Relaxed structures from a DFT study of these cases:
- a C dangling bond (backed by three C, a C on a Si site of the top layer) with added OH near the interface of SiO2 on the polar faces of 4H-SiC (model 4)
- a C dangling bond (backed by three C, a C on a Si site of the top layer) near the interface of SiO2 on the polar faces of 4H-SiC (model 4)

They can include metastable forms and reference structures, such as a clean host or a free molecule. Learned potentials proposed many of the starting structures, and made any amorphous part.

A periodic cell (C92H8O63Si118), relaxed in HSE06:
281
Lattice="11.0972 0 0 -0.4268 11.089 0 -0.2095 -0.4619 25.8273" pbc="T T T"
C 10.216 9.209 0.565
C 1.645 0.39 0.73
C 9.738 1.121 0.732
C 6.71 1.916 0.7
C 0.762 3.327 0.726
C 8.884 4.12 0.66
C 7.176 9.959 0.68
C 3.77 2.571 0.846
C 5.922 4.711 0.819
C 2.946 5.531 0.794
C -0.04 6.279 0.777
C 8.047 7.028 0.807
C 5.07 7.734 0.843
C 2.186 8.561 0.775
C 4.181 10.662 0.761
Si 6.318 0.148 1.267
Si 8.45 2.371 1.309
Si 1.682 6.788 1.322
Si 9.771 7.518 1.324
Si 0.805 9.742 1.325
Si 8.919 10.454 1.265
Si 3.349 0.838 1.393
Si 0.35 1.605 1.359
Si 2.479 3.814 1.371
Si 10.594 4.568 1.354
Si 7.627 5.302 1.39
Si 4.646 6.002 1.377
Si 6.772 8.237 1.395
Si 5.446 3.054 1.532
Si 3.842 8.968 1.532
C 6.353 0.126 3.203
C 0.365 1.597 3.245
C 8.473 2.348 3.22
C 10.605 4.556 3.246
C 1.665 6.789 3.232
C 9.767 7.523 3.228
C 0.797 9.722 3.225
C 8.914 10.458 3.188
C 3.357 0.844 3.278
C 2.492 3.81 3.267
C 7.627 5.292 3.276
C 4.659 6.014 3.276
C 6.779 8.255 3.276
C 5.48 3.057 3.363
C 3.812 8.984 3.363
Si 9.752 1.101 3.846
Si 1.644 0.36 3.874
Si 6.784 1.83 3.892
Si 3.761 2.571 3.919
Si 0.784 3.323 3.877
Si 8.906 4.059 3.881
Si 5.928 4.796 3.92
Si 2.934 5.54 3.872
Si -0.05 6.289 3.855
Si 8.065 7.023 3.881
Si 5.089 7.74 3.922
Si 2.078 8.497 3.893
Si 10.186 9.237 3.856
Si 7.206 9.984 3.854
Si 4.233 10.725 3.902
C 9.754 1.101 5.745
C -0.055 6.282 5.746
C 10.185 9.241 5.747
C 1.648 0.363 5.76
C 6.784 1.834 5.779
C 3.778 2.575 5.79
C 0.788 3.318 5.759
C 8.909 4.053 5.767
C 5.929 4.797 5.791
C 2.933 5.54 5.757
C 8.058 7.018 5.766
C 5.078 7.752 5.793
C 2.074 8.5 5.771
C 7.204 9.983 5.751
C 4.227 10.722 5.781
Si 8.059 0.607 6.407
Si 5.074 1.349 6.416
Si 2.068 2.092 6.397
Si 10.184 2.821 6.399
Si 7.209 3.56 6.412
Si 4.213 4.306 6.393
Si 1.222 5.045 6.377
Si 9.337 5.781 6.387
Si 6.352 6.521 6.412
Si 3.361 7.264 6.394
Si 0.365 8.007 6.387
Si 8.479 8.748 6.386
Si 5.503 9.486 6.408
Si 2.511 10.227 6.394
Si 10.609 10.965 6.384
C -0.058 -0.117 8.276
C 8.056 0.608 8.302
C 5.076 1.345 8.307
C 2.073 2.102 8.279
C 10.186 2.819 8.302
C 7.211 3.561 8.307
C 4.219 4.3 8.27
C 1.224 5.043 8.26
C 9.331 5.779 8.277
C 6.339 6.521 8.293
C 3.36 7.262 8.279
C 0.365 8.008 8.278
C 8.475 8.747 8.278
C 5.502 9.486 8.306
C 2.513 10.229 8.282
Si 1.657 0.38 8.889
Si 9.755 1.094 8.938
Si 6.782 1.839 8.94
Si 3.788 2.581 8.893
Si 0.795 3.333 8.916
Si 8.919 4.058 8.933
Si 5.919 4.79 8.907
Si 2.935 5.525 8.878
Si -0.055 6.269 8.882
Si 8.045 7.014 8.889
Si 5.062 7.761 8.917
Si 2.083 8.498 8.889
Si 10.181 9.251 8.892
Si 7.21 9.978 8.937
Si 4.216 10.709 8.937
C 2.939 5.509 10.743
C 1.663 0.392 10.756
C 9.748 1.09 10.843
C 6.782 1.841 10.836
C 3.793 2.575 10.761
C 0.795 3.34 10.812
C 8.925 4.063 10.836
C 5.912 4.784 10.789
C -0.05 6.268 10.752
C 8.038 7.013 10.756
C 5.058 7.763 10.808
C 2.082 8.494 10.763
C 10.186 9.257 10.768
C 7.21 9.981 10.838
C 4.214 10.703 10.842
Si 1.668 6.747 11.343
Si 9.764 7.512 11.318
Si 0.812 9.755 11.35
Si 3.367 0.879 11.424
Si 0.368 1.606 11.407
Si 5.472 3.057 11.432
Si 2.527 3.784 11.415
Si 7.615 5.287 11.408
Si 4.625 6.026 11.384
Si 6.777 8.252 11.425
Si 6.353 0.118 11.481
Si 8.486 2.344 11.487
Si 10.63 4.583 11.492
Si 3.76 8.973 11.475
Si 8.916 10.444 11.516
C 9.756 7.51 13.132
C 1.704 6.692 13.182
C 0.855 9.806 13.188
C 3.408 1.034 13.335
C 0.351 1.612 13.261
C 5.314 3.007 13.343
C 2.648 3.655 13.321
C 7.575 5.275 13.291
C 4.604 6.03 13.252
C 6.783 8.244 13.314
C 6.351 0.12 13.382
C 8.468 2.357 13.407
C 3.735 8.971 13.439
C 10.659 4.611 13.489
C 8.924 10.409 13.537
C 3.799 2.551 13.8
Si 8.107 7.016 13.81
Si 1.67 0.426 13.863
Si 5.82 4.778 13.866
Si 2.936 5.458 13.864
Si 0.008 6.48 13.918
Si 5.091 7.708 13.912
Si 1.906 8.425 13.909
Si 10.359 9.105 13.925
Si 9.782 1.104 13.995
Si 6.735 1.859 14.006
Si 0.864 3.28 13.961
Si 8.875 4.112 14.009
Si 4.189 10.749 13.969
Si 7.139 9.936 14.062
C 0.39 8.013 15.129
O 3.799 2.446 15.192
O 8.443 6.979 15.42
O 1.469 0.432 15.502
O 5.622 4.88 15.503
O 2.811 5.443 15.498
O 5.372 7.489 15.524
O 10.043 1.198 15.625
O 6.936 1.933 15.634
O 0.834 3.023 15.6
H 4.259 3.196 15.583
O 8.617 4.355 15.632
O 4.234 10.598 15.602
O 6.761 9.857 15.69
Si 0.457 1.534 16.161
H 0.396 8.072 16.21
Si 8.459 5.746 16.473
Si 5.599 6.197 16.483
Si 5.436 10.194 16.607
Si 2.889 5.501 17.108
Si 6.713 1.842 17.228
O 7.035 6.006 17.26
O 9.773 5.749 17.4
O 1.436 6.096 17.527
O 4.299 6.269 17.45
O 6.21 0.359 17.551
O 5.534 2.885 17.58
O 0.556 1.453 17.749
O 4.871 9.186 17.768
O 3.206 4.118 17.89
O 7.997 1.996 18.217
Si -0.031 6.214 18.229
O -0.351 7.77 18.563
Si 4.471 3.439 18.656
O 10.499 10.385 19.135
Si 0.236 0.877 19.216
Si 4.573 9.617 19.315
O 3.929 -0.269 19.472
O 3.758 2.284 19.477
O 0.04 5.251 19.548
Si -0.024 8.955 19.611
O 5.389 4.319 19.681
O 10.107 1.769 19.803
Si 8.488 1.957 19.775
O 1.575 9.003 19.757
O 5.947 9.995 20.018
O 1.586 0.95 20.109
Si 3.204 0.976 20.191
O 2.244 6.467 20.235
O 4.018 8.362 20.185
O 7.913 3.368 20.374
Si 2.521 8.02 20.621
O 7.947 0.756 20.736
Si 1.073 5.461 20.757
Si 6.441 3.892 20.851
O 8.242 9.275 20.951
O 10.563 8.493 21.078
Si 7.054 10.342 21.097
O 1.786 4.16 21.408
O 5.804 2.607 21.59
O 8.576 6.756 21.742
O 3.644 1.101 21.758
Si 9.151 8.265 21.805
O 6.557 5.142 21.866
O 0.38 6.186 22.027
O 2.139 8.207 22.199
Si 4.571 2.18 22.516
O 6.54 10.066 22.614
Si 7.488 6.107 22.755
O 3.787 3.533 22.931
Si 2.432 4.371 22.898
Si 1.377 7.024 23.021
O 2.59 5.949 23.301
O 6.631 7.376 23.38
O 9.198 8.572 23.409
Si 6.241 8.941 23.745
O 5.199 1.573 23.889
O 8.226 5.174 23.9
O 4.636 9.03 23.974
O 0.975 1.423 24.133
O 7.655 2.552 24.071
O 10.122 3.267 24.112
O 1.484 3.905 24.092
O -0.012 10.057 24.094
O 2.969 -0.345 24.169
O 0.334 7.468 24.176
Si 10.38 8.679 24.523
Si 8.65 3.737 24.594
Si 1.472 0.003 24.703
Si 0.47 2.844 24.707
Si 6.269 2.285 24.876
Si 3.463 9.623 24.901
O 7.032 9.447 25.068
O 5.746 3.84 25.247
O 2.451 8.333 25.232
H 9.538 0.672 25.461
H 2.768 5.078 25.531
H -0.25 5.806 25.51
H 7.799 6.56 25.544
H 3.63 2.119 25.582
H 4.8 7.282 25.579
